Relaxed surfaces of SnCu3 (Pm-3m)

Miller indices refer to the conventional cell with roughly a = 3.9 Å. A slab's termination, or an adsorbate's site, needn't be the most stable one. Unless it was free, the lattice is the bulk crystal's, which may come from another functional.

A (111) slab (21 Cu and 7 Sn atoms), relaxed in r2SCAN:
28
Lattice="5.4148 0 0 2.7074 4.6893 0 0 0 27.5434" pbc="T T F"
Sn 5.415 3.126 6.842
Cu 1.277 0.737 7.241
Cu 4.137 0.737 7.241
Cu 2.707 3.214 7.241
Sn 2.707 1.563 9.321
Cu 5.415 1.621 9.35
Cu 4.112 3.879 9.35
Cu 6.718 3.879 9.35
Sn 0 0 11.528
Cu 2.707 0.003 11.56
Cu 1.357 2.343 11.56
Cu 4.058 2.343 11.56
Cu 1.354 0.782 13.772
Cu 4.061 0.782 13.772
Cu 2.707 3.126 13.772
Sn 5.415 3.126 13.772
Sn 2.707 1.563 16.015
Cu 5.415 1.56 15.983
Cu 4.058 3.909 15.983
Cu 6.771 3.909 15.983
Sn 0 0 18.222
Cu 4.112 2.374 18.194
Cu 6.718 2.374 18.194
Cu 5.415 4.631 18.194
Cu 1.43 0.826 20.303
Cu 3.985 0.826 20.303
Cu 2.707 3.038 20.303
Sn 5.415 3.126 20.701

A (211) slab (42 Cu and 14 Sn atoms), relaxed in r2SCAN:
56
Lattice="5.4148 0 0 0 13.2634 0 0 0 25.2217" pbc="T T F"
Sn 2.707 11.782 7.308
Cu 0 11.862 7.885
Sn 0 2.883 8.14
Cu 1.295 0.659 8.151
Cu 4.119 0.659 8.151
Cu 1.256 6.94 8.234
Cu 4.159 6.94 8.234
Sn 0 9.19 8.252
Cu 2.707 2.65 8.785
Cu 2.707 9.055 8.82
Cu 1.37 4.671 9.425
Cu 4.044 4.671 9.425
Cu 1.419 11.026 9.713
Cu 3.995 11.026 9.713
Sn 2.707 0.05 10.247
Cu 0 0.028 10.33
Sn 2.707 6.761 10.316
Cu 0 6.765 10.429
Cu 1.281 2.262 10.838
Cu 4.134 2.262 10.838
Cu 1.302 8.89 11.071
Cu 4.113 8.89 11.071
Sn 0 4.417 11.764
Cu 2.707 4.459 11.771
Sn 0 11.053 12.01
Cu 2.707 11.098 11.992
Cu 1.354 0 12.611
Cu 4.061 0 12.611
Cu 1.354 6.632 12.611
Cu 4.061 6.632 12.611
Cu 0 2.165 13.23
Sn 2.707 2.211 13.211
Cu 0 8.804 13.451
Sn 2.707 8.846 13.458
Cu 1.406 4.373 14.15
Cu 4.009 4.373 14.15
Cu 1.426 11.001 14.384
Cu 3.988 11.001 14.384
Cu 2.707 6.499 14.792
Sn 0 6.502 14.906
Cu 2.707 13.235 14.892
Sn 0 13.213 14.975
Cu 1.288 2.237 15.508
Cu 4.127 2.237 15.508
Cu 1.337 8.593 15.797
Cu 4.078 8.593 15.797
Cu 0 4.208 16.402
Cu 0 10.613 16.437
Sn 2.707 4.073 16.969
Cu 1.452 6.324 16.988
Cu 3.963 6.324 16.988
Sn 2.707 10.38 17.081
Cu 1.412 12.604 17.07
Cu 4.003 12.604 17.07
Cu 2.707 1.402 17.337
Sn 0 1.481 17.914

A (110) slab (36 Cu and 12 Sn atoms), relaxed in r2SCAN:
48
Lattice="5.4148 0 0 0 7.6576 0 0 0 30.5243" pbc="T T F"
Cu 1.494 5.743 7.65
Cu 3.921 5.743 7.65
Sn 0 0.131 8.224
Sn 0 3.697 8.224
Cu 2.707 0.062 8.538
Cu 2.707 3.767 8.538
Cu 1.337 1.914 9.748
Cu 4.077 1.914 9.748
Cu 1.242 5.743 10.074
Cu 4.173 5.743 10.074
Cu 0 0.112 11.122
Cu 0 3.717 11.122
Sn 2.707 0.048 11.187
Sn 2.707 3.781 11.187
Cu 1.358 1.914 12.581
Cu 4.056 1.914 12.581
Cu 1.372 5.743 12.597
Cu 4.043 5.743 12.597
Sn 0 0.012 13.888
Cu 2.707 0.026 13.915
Sn 0 3.817 13.888
Cu 2.707 3.802 13.915
Cu 1.357 5.743 15.231
Cu 4.058 5.743 15.231
Cu 1.35 1.914 15.294
Cu 4.065 1.914 15.294
Sn 2.707 3.841 16.636
Cu 0 3.855 16.61
Cu 0 7.631 16.61
Sn 2.707 7.646 16.636
Cu 1.335 1.914 17.927
Cu 4.08 1.914 17.927
Cu 1.349 5.743 17.943
Cu 4.066 5.743 17.943
Sn 0 3.877 19.337
Sn 0 7.609 19.337
Cu 2.707 3.941 19.403
Cu 2.707 7.546 19.403
Cu 1.466 1.914 20.45
Cu 3.949 1.914 20.45
Cu 1.37 5.743 20.777
Cu 4.045 5.743 20.777
Cu 0 3.891 21.986
Cu 0 7.595 21.986
Sn 2.707 3.96 22.3
Sn 2.707 7.526 22.3
Cu 1.214 1.914 22.875
Cu 4.201 1.914 22.875

A (221) slab (24 Cu and 8 Sn atoms), relaxed in r2SCAN with the first 12 atoms held:
32
Lattice="5.4148 0 0 2.7074 8.1221 0 0 0 23.852" pbc="T T F"
Cu 1.354 4.061 10.331
Cu 4.061 4.061 10.331
Cu 2.707 1.805 10.969
Sn 5.415 1.805 10.969
Cu 4.061 7.671 11.607
Cu 6.768 7.671 11.607
Cu 2.707 5.415 12.245
Sn 5.415 5.415 12.245
Cu 1.354 3.159 12.883
Cu 4.061 3.159 12.883
Sn 2.707 0.902 13.521
Cu 5.415 0.902 13.521
Sn 5.415 7.203 7.022
Cu 2.707 7.232 7.306
Cu 4.156 4.97 7.943
Cu 6.673 4.97 7.943
Sn 2.707 2.728 8.11
Cu 5.415 2.802 8.48
Cu 1.405 0.528 9.02
Cu 4.009 0.528 9.02
Sn 2.707 6.353 9.699
Cu 5.415 6.435 9.735
Cu 3.961 6.806 14.018
Cu 6.869 6.806 14.018
Cu 5.415 4.398 14.843
Sn 2.707 4.356 15.087
Cu 1.263 2.189 15.346
Cu 4.152 2.189 15.346
Cu 2.707 0.102 16.02
Cu 4.19 6.102 16.309
Cu 6.64 6.102 16.309
Sn 5.415 0.138 16.438

A (210) slab (42 Cu and 14 Sn atoms), relaxed in r2SCAN:
56
Lattice="7.6576 0 0 0 8.5615 0 0 0 26.2661" pbc="T T F"
Sn 7.65 5.607 7.332
Cu 1.887 1.39 8.045
Sn 4.204 2.466 8.082
Cu 1.859 3.867 8.099
Sn 7.202 2.271 8.308
Cu 0.199 8.194 8.253
Cu 5.665 6.905 8.35
Cu 3.709 8.463 8.442
Cu 5.754 4.503 8.941
Cu 2.001 6.321 8.853
Cu 5.782 0.378 9.728
Cu 3.486 4.362 9.837
Cu 0.369 4.396 9.904
Cu 1.883 0.047 10.043
Sn 3.992 6.857 10.432
Cu 1.923 2.466 10.485
Sn 7.552 6.885 10.516
Cu 5.688 2.657 10.639
Cu 3.858 0.921 11.357
Cu 7.605 0.942 11.382
Cu 5.749 5.173 11.546
Cu 1.949 5.333 11.625
Cu 5.717 7.797 12.196
Sn 0.046 3.429 12.283
Sn 3.766 3.441 12.296
Cu 1.938 7.756 12.315
Cu 1.906 1.676 13.113
Cu 0.03 5.973 13.141
Cu 3.859 6.013 13.125
Cu 5.734 1.749 13.153
Cu 5.767 4.23 13.951
Sn 7.595 8.545 13.97
Sn 3.875 8.557 13.983
Cu 1.888 4.189 14.07
Cu 5.778 6.653 14.642
Cu 1.92 6.813 14.72
Cu 0.029 2.503 14.909
Cu 3.776 2.483 14.884
Cu 1.859 0.767 15.627
Cu 5.752 0.959 15.781
Sn 0.163 5.129 15.834
Sn 3.723 5.101 15.75
Cu 5.712 3.378 16.223
Cu 4.198 7.59 16.362
Cu 7.315 7.624 16.43
Cu 1.954 3.047 16.538
Cu 1.925 7.483 17.325
Cu 5.829 5.665 17.413
Cu 7.538 3.523 17.824
Cu 1.836 5.081 17.916
Sn 3.374 1.153 17.958
Cu 4.028 3.792 18.013
Sn 0.375 0.958 18.184
Cu 5.716 2.034 18.221
Cu 5.688 8.119 18.167
Sn 3.821 6.379 18.934

A (211) slab (21 Cu and 7 Sn atoms), relaxed in r2SCAN with the first 12 atoms held:
28
Lattice="5.4148 0 0 0 6.6317 0 0 0 24.4402" pbc="T T F"
Cu 0 0 10.266
Sn 2.707 0 10.266
Cu 1.354 2.211 11.048
Cu 4.061 2.211 11.048
Sn 0 4.421 11.829
Cu 2.707 4.421 11.829
Cu 1.354 0 12.611
Cu 4.061 0 12.611
Cu 0 2.211 13.392
Sn 2.707 2.211 13.392
Cu 1.354 4.421 14.174
Cu 4.061 4.421 14.174
Sn 2.707 4.694 7.108
Cu 0 4.877 7.602
Cu 1.374 0.199 8.022
Cu 4.041 0.199 8.022
Sn 0 2.345 8.388
Cu 2.707 2.326 8.754
Cu 1.414 4.364 9.572
Cu 4 4.364 9.572
Cu 2.707 6.541 14.807
Sn 0 0.005 14.937
Cu 1.348 2.137 15.761
Cu 4.067 2.137 15.761
Cu 0 4.217 16.33
Sn 2.707 4.094 16.889
Cu 1.46 6.362 16.98
Cu 3.955 6.362 16.98
